Relaxed structures from a DFT study of the reaction Si-N + CH3OH → Si-OCH3 + H-N of one molecule with one Si-N bond in hydrogenated amorphous silicon carbonitride (SiCN:H) with 39% H (modelled as Si36N22C28H54)

They can include metastable forms, forms that only their symmetry keeps from distorting, and reference structures, such as a clean host or a free molecule. Many lattices were held, and may come from another functional. Learned potentials proposed many of the starting structures, and made any amorphous part.

A cell of the film after the reaction (29 C, 58 H, 22 N, 1 O and 36 Si atoms), relaxed in r2SCAN+rVV10:
146
Lattice="11.5693 0.2679 -0.4327 0.2692 11.4984 0.0281 -0.4302 0.0328 11.6362" pbc="T T T"
C 7.799 11.124 0.009
Si 8.785 1.007 0.204
H 8.261 3.425 0.188
N 4.916 2.979 0.263
H 3.517 9.572 0.472
H 0.312 3.494 0.568
C 0.129 2.434 0.709
H 11.467 8.446 0.66
Si 3.407 3.74 0.846
H 0.547 5.397 0.771
C 7.993 2.611 0.882
H 6.928 6.282 0.911
C 0.771 8.832 0.96
H 4.682 10.824 1.027
Si 1.725 1.54 1.089
H 10.965 2.669 1.079
Si 0.338 10.667 1.072
C 4.972 0.257 1.151
C 10.136 0.275 1.433
Si 6.242 3.074 1.415
Si 4.543 6.705 1.459
H 6.667 7.89 1.595
C 6.414 6.83 1.705
Si 6.919 11.083 1.74
N 1.753 11.447 1.74
H 10.695 1.162 1.764
H 8.531 2.861 1.814
H 6.399 4.481 1.797
C 3.563 5.187 1.985
C 2.863 2.455 2.16
H 4.232 8.968 2.358
Si 4.266 1.294 2.505
C 3.671 8.03 2.466
Si 1.798 8.429 2.503
H 4.282 4.694 2.672
H 6.813 6.49 2.659
H 0.097 6.636 2.664
N 7.753 0.431 2.855
N 5.685 2.241 2.855
N 6.268 9.87 2.865
Si 9.638 11.312 3.122
C 0.999 6.923 3.207
H 6.966 9.216 3.228
H 9.571 9.828 3.246
Si 2.179 5.519 3.348
Si 2.105 11.347 3.415
N 1.565 9.733 3.66
C 3.621 0.161 3.835
Si 2.059 2.688 3.808
N 1.15 4.16 3.805
Si 6.846 1.496 3.896
N 1.009 1.283 4.034
H 7.331 3.672 4.091
H 5.63 6.871 4.176
H 0.702 7.104 4.249
Si 4.254 7.423 4.211
Si 5.3 10.478 4.229
N 7.71 2.828 4.519
H 10.783 5.808 4.549
N 10.201 0.317 4.644
H 1.446 9.366 4.594
N 3.28 5.981 4.666
Si 11.334 1.65 4.785
N 10.48 3.171 4.788
H 5.394 4.446 4.895
C 5.882 0.482 5.108
Si -0.021 4.293 5.131
H 9.396 8.717 5.209
C 4.591 8.99 5.246
H 8.546 5.673 5.321
Si 4.125 1.15 5.389
C 3.181 2.834 5.363
Si 4.027 4.578 5.464
Si 8.93 3.226 5.658
H 3.682 9.39 5.716
H 8.225 9.911 5.801
H 6.472 0.354 6.021
C 9.198 9.446 6.001
H 1.367 10.268 6.024
H 0.658 8.625 6.117
H 5.272 8.698 6.062
Si 10.558 10.721 6.109
C 8.612 4.99 6.176
N 0.902 4.288 6.608
C 0.684 9.618 6.586
N 0.681 1.522 6.699
H 7.652 5.033 6.707
Si 1.858 2.843 6.798
H 1.444 5.141 6.76
N 3.78 0.354 6.866
H 9.386 5.367 6.854
H 9.122 8.9 6.948
H 4.497 10.938 6.931
N 8.503 2.258 7.097
N 4.076 4.968 7.141
H 7.583 2.678 7.292
H 4.088 5.947 7.41
C 10.552 11.6 7.791
H 7.086 11.151 7.856
H 5.476 2.957 8.031
H 2.755 8.674 8.129
Si 0.272 0.9 8.246
Si 1.558 9.566 8.226
Si 8.754 1.033 8.303
Si 3.232 0.814 8.409
C 2.766 2.655 8.416
Si 4.269 3.776 8.375
H 11.353 5.238 8.377
N 7.691 11.45 8.616
C 1.982 11.3 8.766
H 9.219 8.652 9.132
H 5.51 1.101 9.243
H 10.51 6.49 9.309
Si 10.811 10.437 9.297
C 10.976 5.496 9.374
N 0.143 2.193 9.453
N 0.469 8.97 9.457
H 4.524 4.482 9.645
H 10.207 4.765 9.639
H 4.598 7.598 9.631
H 6.591 9.392 9.644
C 4.6 0.686 9.683
C 9.324 9.454 9.877
H 5.083 11.118 9.887
Si 1.736 2.696 9.989
H 8.479 2.696 10.034
Si 7.701 10.326 9.977
C 8.957 1.706 10.086
Si 10.758 1.851 10.361
H 5.92 6.644 10.357
H 3.49 9.437 10.387
C 5.097 7.337 10.573
Si 1.851 11.24 10.601
H 2.641 6.68 10.85
N 1.62 6.83 10.812
H 9.594 8.961 10.819
H 5.505 8.251 11.014
Si 1.239 8.472 10.967
C -0.003 11.3 10.988
N 1.915 4.065 11.076
Si 0.768 5.388 11.059
C 2.682 9.633 11.1
H 6.274 0.234 11.172
C 2.255 1.348 11.163
Si 4.081 1.364 11.344
O 4.141 6.724 11.423

A cell of the film with the gas or its products, at a minimum along the reaction's path (29 C, 58 H, 22 N, 1 O and 36 Si atoms), relaxed in r2SCAN+rVV10:
146
Lattice="11.2505 -0.0813 -0.3651 -0.0861 11.3931 0.3412 -0.3669 0.3356 11.7494" pbc="T T T"
Si 7.173 0.511 -0.012
H 9.26 2.947 0.146
H 0.484 2.172 0.244
C 9.527 4.012 0.184
Si 11.082 8.154 0.201
H 3.728 0.914 0.318
H 6.168 1.545 0.355
H 0.271 5.973 0.402
Si 4.127 6.437 0.414
Si 2.643 8.794 0.433
Si 5.546 9.119 0.448
H 9.375 9.718 0.511
N 9.587 8.761 0.768
N 1.11 9.387 0.944
Si 8.268 7.633 1.006
N 2.738 7.215 1.117
C 0.951 2.283 1.225
O 1.575 3.567 1.238
H 9.569 4.311 1.233
N 0.096 6.601 1.187
N 4.034 9.543 1.242
H 1.677 1.471 1.347
H 6.151 5.293 1.36
C 7.974 0.035 1.582
C 6.729 8.471 1.724
C 5.294 5.824 1.792
H 8.969 11.284 1.796
H 0.172 2.2 1.996
H 2.02 3.713 2.087
H 9.777 6.341 2.115
Si 1.463 6.811 2.217
H 7.873 0.901 2.251
H 4.711 5.08 2.353
N 8.845 6.692 2.36
Si 1.044 9.67 2.636
Si 7.223 9.922 2.842
Si 5.862 7.221 2.927
H 9.444 9.47 2.873
H 0.055 10.743 2.863
Si 4.063 9.441 3.015
H 5.487 0.093 3.115
H 11.099 4.682 3.065
N 0.66 8.082 3.196
N 2.257 5.795 3.347
H 2.176 1.222 3.357
H 4.301 3.101 3.45
N 2.523 10.054 3.467
H 9.812 1.166 3.626
C 5.555 10.412 3.643
H 9.5 4.301 3.678
N 4.338 7.796 3.669
C 8.758 9.344 3.73
H 1.79 5.032 3.838
C 10.567 4.304 3.941
Si 8.711 7.478 3.932
H 10.862 3.262 4.09
N 7.029 7.108 4.235
C 2.004 1.029 4.418
H 5.433 2.17 4.457
C 4.572 2.851 4.486
Si 3.195 6.743 4.509
C 9.482 0.763 4.59
H 0.998 1.4 4.644
H 8.425 1.028 4.724
H 6.201 5.023 4.652
H 5.585 10.285 4.735
Si 0.446 8.114 4.907
Si 9.655 10.302 5.025
Si 1.93 10.622 5.013
H 6.646 7.068 5.174
C 10.15 7.1 5.196
H 10.043 1.275 5.382
Si 3.126 2.108 5.378
Si 5.111 4.397 5.411
C 0.218 9.947 5.405
Si 10.653 5.32 5.509
N 2.038 7.62 5.474
N 2.047 3.421 5.61
N 3.786 5.545 5.639
H 1.13 3.072 5.881
H 8.419 4.651 6.211
Si 2.456 4.771 6.565
H 8.04 9.403 6.644
C 9.418 4.599 6.669
C 9.121 9.617 6.691
C 2.565 10.133 6.695
H 6.549 3.089 6.844
N 0.892 5.41 6.79
H 5.159 10.851 6.806
N 3.682 1.501 6.94
H 9.645 3.538 6.857
Si 10.023 7.967 6.923
C 5.725 3.787 7.077
H 6.924 6.168 7.133
Si 2.249 8.235 7.071
Si 0.76 10.136 7.226
H 0.815 6.105 7.538
Si 3.86 11.145 7.486
H 9.053 0.709 7.645
H 4.391 7.617 7.714
Si 4.36 2.828 7.926
C 0.558 8.371 7.885
H 6.512 8.523 8.026
Si 6.49 5.14 8.137
C 3.165 4.287 8.215
N 9.156 7.16 8.233
Si 9.442 10.698 8.175
Si 9.384 5.416 8.338
C 3.451 7.577 8.285
H 6.539 11.316 8.526
H 2.285 3.942 8.784
C 0.064 10.822 8.821
H 0.476 0.385 8.904
H 10.67 5.127 9.049
N 6.174 8.731 8.966
H 6.185 1.909 9.1
Si 3.735 5.84 9.146
N 3.941 10.602 9.133
H 8.117 3.567 9.188
C 7.948 4.654 9.202
N 5.471 5.972 9.261
C 5.129 2.002 9.384
Si 3.635 8.898 9.639
Si 0.581 9.106 9.604
C 8.562 9.927 9.624
Si 6.751 10.279 9.566
Si 8.991 8.072 9.751
Si 4.469 0.371 10.019
Si 6.058 7.401 10.091
H 5.101 2.701 10.23
N 10.659 8.279 10.262
N 2.103 9.084 10.452
H 9.079 10.41 10.46
H 2.638 1.866 10.577
H 7.802 1.492 10.83
C 3.13 5.548 10.896
Si 7.829 5.228 10.976
H 2.035 5.518 10.964
C 7.759 7.142 10.969
C 3.029 0.961 11.064
H 3.462 4.52 11.104
C 4.649 8.09 11.072
C 5.86 10.861 11.152
H 10.159 4.447 11.505
H 2.111 11.657 11.512
H 6.555 4.74 11.569

A cell of the film with the gas or its products, at a minimum along the reaction's path (29 C, 58 H, 22 N, 1 O and 36 Si atoms), relaxed in r2SCAN+rVV10:
146
Lattice="11.2505 -0.0813 -0.3651 -0.0861 11.3931 0.3412 -0.3669 0.3356 11.7494" pbc="T T T"
H 10.551 4.173 -0.2
Si 7.173 0.589 0.046
H 9.278 3.021 0.184
C 9.553 4.081 0.234
Si 11.112 8.198 0.246
H 3.693 0.948 0.344
H 0.276 10.976 0.344
H 6.118 1.564 0.445
H 0.325 6.054 0.411
Si 4.165 6.507 0.46
Si 2.684 8.86 0.472
Si 5.581 9.188 0.49
C 0.35 1.428 0.636
H 9.462 9.797 0.58
N 9.628 8.821 0.811
Si 8.301 7.707 1.049
N 1.142 9.45 0.99
H 1.301 1.126 1.09
H 10.917 1.663 1.07
N 0.145 6.645 1.223
N 2.77 7.284 1.154
H 9.592 4.375 1.284
N 4.067 9.612 1.286
H 6.188 5.366 1.403
C 8.003 0.103 1.619
C 5.33 5.893 1.836
C 6.761 8.541 1.767
H 8.992 11.349 1.789
H 9.799 6.392 2.163
H 7.926 0.966 2.295
Si 1.51 6.864 2.265
H 4.748 5.146 2.396
N 8.873 6.758 2.401
Si 1.076 9.715 2.696
H 9.477 9.54 2.915
Si 7.258 9.994 2.883
H 0.069 10.765 2.916
Si 5.896 7.29 2.972
Si 4.098 9.506 3.061
H 5.519 0.161 3.16
N 0.701 8.125 3.238
H 2.165 1.307 3.387
N 2.304 5.857 3.386
H 4.33 3.171 3.492
H -0.09 4.848 3.498
N 2.554 10.114 3.51
H 9.857 1.226 3.666
H 9.543 4.381 3.707
N 4.371 7.862 3.714
C 5.589 10.48 3.687
H 1.95 4.989 3.783
C 8.79 9.41 3.772
C 10.606 4.373 3.987
Si 8.743 7.544 3.975
H 10.896 3.329 4.124
N 7.062 7.174 4.279
C 2.024 1.097 4.452
H 5.465 2.234 4.493
C 4.605 2.916 4.524
C 9.523 0.826 4.629
Si 3.228 6.8 4.553
H 1.023 1.461 4.71
H 6.236 5.087 4.697
H 8.466 1.094 4.76
H 5.62 10.351 4.779
Si 0.48 8.168 4.953
Si 9.689 10.365 5.068
Si 1.96 10.689 5.053
H 6.678 7.14 5.218
C 10.181 7.162 5.239
H 10.082 1.338 5.423
Si 3.157 2.173 5.41
C 0.251 10.004 5.443
Si 5.146 4.458 5.454
N 2.073 7.679 5.517
Si 10.685 5.381 5.556
N 2.081 3.485 5.652
N 3.822 5.608 5.684
H 1.16 3.141 5.914
H 8.451 4.714 6.262
Si 2.487 4.835 6.606
C 9.45 4.663 6.718
H 8.074 9.47 6.688
C 9.156 9.683 6.735
C 2.598 10.197 6.732
N 0.924 5.472 6.838
H 5.193 10.916 6.842
H 6.582 3.152 6.892
H 9.677 3.602 6.909
N 3.714 1.564 6.975
Si 10.055 8.033 6.966
C 5.758 3.851 7.121
Si 2.283 8.299 7.112
H 6.952 6.234 7.184
Si 0.792 10.2 7.266
Si 3.893 11.209 7.522
H 0.848 6.164 7.589
H 9.088 0.774 7.686
H 4.422 7.674 7.76
C 0.592 8.433 7.926
Si 4.391 2.89 7.964
H 6.537 8.589 8.069
Si 6.521 5.203 8.185
Si 9.476 10.766 8.224
C 3.196 4.349 8.258
N 9.189 7.227 8.278
C 3.48 7.639 8.33
Si 9.415 5.484 8.385
H 6.569 11.378 8.566
H 2.313 4.001 8.822
C 0.099 10.884 8.861
H 0.497 0.445 8.957
N 6.198 8.796 9.009
H 6.216 1.972 9.136
H 10.7 5.196 9.1
H 8.152 3.634 9.242
Si 3.764 5.902 9.189
N 3.975 10.664 9.168
C 7.98 4.722 9.251
N 5.499 6.033 9.312
C 5.161 2.064 9.421
Si 0.614 9.171 9.642
Si 6.787 10.343 9.607
Si 3.67 8.965 9.678
C 8.594 9.991 9.666
Si 9.021 8.144 9.793
Si 4.504 0.433 10.052
Si 6.09 7.467 10.135
H 5.136 2.761 10.27
N 10.696 8.34 10.306
N 2.136 9.152 10.494
H 9.096 10.492 10.499
H 2.651 1.909 10.576
H 7.758 1.633 10.894
C 3.158 5.609 10.949
Si 7.859 5.301 11.022
H 2.06 5.592 10.996
C 7.79 7.213 11.014
C 3.042 1.009 11.073
H 3.495 4.58 11.148
C 4.679 8.156 11.116
C 5.891 10.927 11.192
O 10.658 0.615 11.268
H 2.134 11.689 11.465
H 6.59 4.808 11.62
H 0.175 2.618 11.726

A cell of the film with the gas or its products, at a minimum along the reaction's path (29 C, 58 H, 22 N, 1 O and 36 Si atoms), relaxed in r2SCAN+rVV10:
146
Lattice="11.2505 -0.0813 -0.3651 -0.0861 11.3931 0.3412 -0.3669 0.3356 11.7494" pbc="T T T"
Si 7.072 0.457 -0.023
Si 10.964 8.272 0.064
C 9.277 3.909 0.221
H 3.593 0.865 0.311
H 6.073 1.499 0.339
H 8.853 2.899 0.285
Si 4.091 6.349 0.345
Si 2.553 8.618 0.412
Si 5.472 9.043 0.415
N 11.124 6.653 0.542
H 9.223 9.828 0.531
N 9.48 8.86 0.676
Si 8.234 7.658 0.941
N 1.071 9.313 0.924
H 6.376 5.847 0.954
N 2.634 7.009 1.04
H 9.391 4.288 1.237
N 3.952 9.377 1.218
H 0.006 4.494 1.376
C 7.875 0.019 1.587
C 5.478 5.849 1.577
C 6.684 8.451 1.688
N 0.914 4.702 1.755
H 8.876 11.313 1.821
H 3.157 4.522 1.891
H 5.403 4.808 1.896
Si 1.235 6.403 1.972
H 9.762 6.367 1.992
H 7.726 0.885 2.247
H 1.254 3.906 2.269
N 8.83 6.69 2.27
Si 0.99 9.376 2.628
H 9.358 9.414 2.807
Si 7.154 9.882 2.822
Si 5.889 7.155 2.873
H -0.035 10.401 2.887
C 3.175 4.625 2.973
Si 4.016 9.316 2.977
N 0.639 7.742 3.137
H 2.422 1.036 3.253
H 4.2 4.736 3.291
O 2.424 5.796 3.369
H 5.298 11.414 3.423
H 9.88 1.062 3.533
H 4.673 2.68 3.519
H 2.728 3.763 3.461
N 2.454 9.82 3.45
H -0.079 4.481 3.608
C 5.468 10.343 3.613
H 9.459 4.291 3.655
N 4.381 7.694 3.665
C 8.697 9.276 3.683
Si 8.698 7.404 3.871
C 10.479 4.151 4.044
N 7.039 6.967 4.178
C 2.093 0.91 4.291
H 1.084 1.338 4.344
H 10.58 3.091 4.288
C 9.542 0.68 4.502
H 8.502 0.999 4.649
C 4.7 2.63 4.611
Si 3.256 6.716 4.566
H 6.199 4.909 4.672
H 5.485 10.222 4.707
Si 0.418 7.935 4.839
H 5.518 1.949 4.886
Si 9.64 10.214 4.948
Si 1.897 10.501 4.946
H 6.646 7.002 5.113
C 10.107 7.004 5.166
H 10.138 1.165 5.287
C 0.191 9.813 5.311
Si 3.132 1.975 5.373
Si 5.131 4.267 5.454
Si 10.59 5.223 5.538
N 2.017 7.495 5.455
N 2.054 3.291 5.576
N 3.792 5.436 5.632
H 1.098 2.979 5.715
H 8.39 4.558 6.289
Si 2.417 4.659 6.52
H 7.996 9.349 6.548
C 9.077 9.561 6.616
C 2.514 10.04 6.647
C 9.391 4.541 6.744
N 0.858 5.302 6.766
H 5.093 10.747 6.805
H 6.524 2.975 6.925
Si 9.964 7.91 6.871
N 3.62 1.398 6.963
H 9.646 3.492 6.956
Si 2.183 8.15 7.048
C 5.699 3.679 7.13
H 6.88 6.057 7.072
Si 0.699 10.053 7.132
H 8.993 0.687 7.493
Si 3.791 11.048 7.478
H 0.797 5.945 7.559
H 4.32 7.557 7.702
C 0.494 8.308 7.833
Si 4.292 2.739 7.94
H 6.437 8.519 7.969
Si 6.452 5.075 8.122
Si 9.374 10.682 8.074
C 3.113 4.208 8.18
N 9.066 7.142 8.184
C 3.376 7.502 8.265
Si 9.329 5.414 8.369
H 6.369 11.345 8.51
H 0.443 0.388 8.721
C 0.009 10.812 8.69
H 2.23 3.874 8.751
N 6.086 8.718 8.905
H 10.608 5.186 9.12
Si 3.69 5.764 9.102
N 3.838 10.528 9.128
H 6.061 1.891 9.237
H 8.091 3.543 9.202
C 7.898 4.626 9.205
N 5.423 5.945 9.196
C 4.985 1.945 9.443
Si 0.519 9.112 9.518
C 8.441 9.96 9.52
Si 6.63 10.28 9.51
Si 3.538 8.828 9.618
Si 8.881 8.109 9.661
Si 4.339 0.293 10.032
Si 5.988 7.383 10.024
N 10.529 8.42 10.131
H 4.872 2.639 10.284
N 2.007 9 10.421
H 8.95 10.43 10.367
H 2.451 1.708 10.553
H 7.705 1.429 10.815
Si 7.701 5.222 10.948
C 3.157 5.401 10.865
C 7.691 7.147 10.912
H 3.612 4.411 11.024
H 2.073 5.27 10.978
C 4.571 8.032 11.018
C 2.888 0.847 11.08
C 5.76 10.807 11.137
H 9.877 4.148 11.467
H 6.386 4.768 11.46
H 10.824 6.414 11.453
H 2.004 11.516 11.585

A cell of the film after the reaction (29 C, 58 H, 22 N, 1 O and 36 Si atoms), relaxed in r2SCAN+rVV10:
146
Lattice="11.2505 -0.0813 -0.3651 -0.0861 11.3931 0.3412 -0.3669 0.3356 11.7494" pbc="T T T"
Si 7.071 0.457 -0.023
Si 10.966 8.272 0.062
C 9.272 3.908 0.227
H 3.591 0.854 0.316
H 6.069 1.496 0.341
H 8.848 2.898 0.289
Si 4.092 6.348 0.345
Si 2.554 8.616 0.411
Si 5.473 9.042 0.414
N 11.127 6.654 0.54
H 9.226 9.83 0.533
N 9.482 8.861 0.674
Si 8.236 7.659 0.941
N 1.073 9.313 0.923
H 6.378 5.85 0.953
N 2.635 7.007 1.041
H 9.38 4.288 1.244
N 3.953 9.376 1.218
H 0.008 4.494 1.379
C 7.877 0.02 1.586
C 5.48 5.849 1.577
C 6.685 8.452 1.687
N 0.908 4.704 1.774
H 8.877 11.313 1.819
H 3.152 4.521 1.89
H 5.407 4.809 1.895
Si 1.234 6.405 1.975
H 9.762 6.366 1.991
H 7.729 0.885 2.246
H 1.228 3.92 2.319
N 8.832 6.692 2.27
Si 0.991 9.378 2.627
H 9.359 9.414 2.807
Si 7.155 9.883 2.821
Si 5.891 7.155 2.872
H -0.034 10.403 2.886
C 3.177 4.626 2.972
Si 4.017 9.316 2.976
N 0.639 7.743 3.137
H 11.028 4.498 3.182
H 2.41 1.04 3.252
H 4.203 4.738 3.287
O 2.427 5.797 3.37
N 2.455 9.819 3.449
H 5.299 11.415 3.42
H 9.877 1.063 3.531
H 4.675 2.68 3.516
H 2.731 3.765 3.462
C 5.469 10.344 3.612
H 9.38 4.211 3.75
N 4.384 7.695 3.665
C 8.699 9.277 3.683
Si 8.7 7.404 3.87
C 10.441 4.162 4.033
H 10.673 3.112 4.223
N 7.041 6.967 4.177
C 2.091 0.909 4.293
H 1.082 1.334 4.358
C 9.543 0.682 4.502
C 4.702 2.628 4.609
Si 3.259 6.716 4.565
H 8.504 0.999 4.652
H 6.203 4.906 4.671
H 5.486 10.224 4.705
Si 0.42 7.935 4.84
H 5.521 1.948 4.883
Si 9.642 10.215 4.948
Si 1.899 10.5 4.946
H 6.647 7.004 5.112
C 10.107 7.003 5.166
H 10.141 1.17 5.284
C 0.193 9.812 5.31
Si 3.136 1.973 5.371
Si 5.134 4.266 5.452
Si 10.587 5.221 5.535
N 2.019 7.495 5.454
N 2.057 3.289 5.575
N 3.795 5.435 5.63
H 1.106 2.969 5.738
H 8.398 4.54 6.302
Si 2.42 4.659 6.516
H 7.997 9.35 6.547
C 9.079 9.561 6.615
C 2.515 10.039 6.647
C 9.401 4.535 6.752
N 0.86 5.299 6.756
H 5.095 10.745 6.804
H 6.526 2.972 6.924
Si 9.965 7.909 6.87
N 3.623 1.397 6.961
H 9.666 3.489 6.968
Si 2.185 8.151 7.047
C 5.701 3.677 7.129
H 6.886 6.053 7.07
Si 0.701 10.052 7.131
H 8.996 0.687 7.492
H 0.797 5.948 7.545
Si 3.793 11.047 7.477
H 4.322 7.557 7.7
C 0.496 8.307 7.832
Si 4.293 2.739 7.939
H 6.437 8.52 7.967
Si 6.456 5.074 8.121
Si 9.376 10.681 8.074
C 3.114 4.209 8.178
N 9.067 7.141 8.184
C 3.378 7.502 8.264
Si 9.333 5.414 8.374
H 6.37 11.345 8.509
H 0.446 0.387 8.72
H 2.231 3.875 8.749
C 0.011 10.811 8.689
N 6.087 8.718 8.905
H 10.611 5.191 9.129
Si 3.693 5.763 9.1
N 3.839 10.527 9.127
H 6.061 1.89 9.236
H 8.094 3.543 9.204
C 7.901 4.625 9.207
N 5.425 5.945 9.193
C 4.986 1.944 9.442
Si 0.521 9.111 9.517
C 8.442 9.961 9.52
Si 6.631 10.28 9.509
Si 3.539 8.828 9.617
Si 8.882 8.109 9.66
Si 4.34 0.292 10.031
Si 5.989 7.383 10.024
N 10.53 8.421 10.13
H 4.873 2.639 10.283
N 2.008 8.998 10.42
H 8.951 10.43 10.367
H 2.455 1.711 10.559
H 7.702 1.432 10.815
Si 7.701 5.222 10.948
C 3.16 5.4 10.863
C 7.692 7.147 10.911
H 3.615 4.411 11.023
H 2.076 5.269 10.975
C 4.573 8.031 11.017
C 2.888 0.844 11.08
C 5.761 10.807 11.136
H 9.874 4.146 11.477
H 6.384 4.769 11.457
H 10.828 6.414 11.45
H 2.002 11.515 11.576
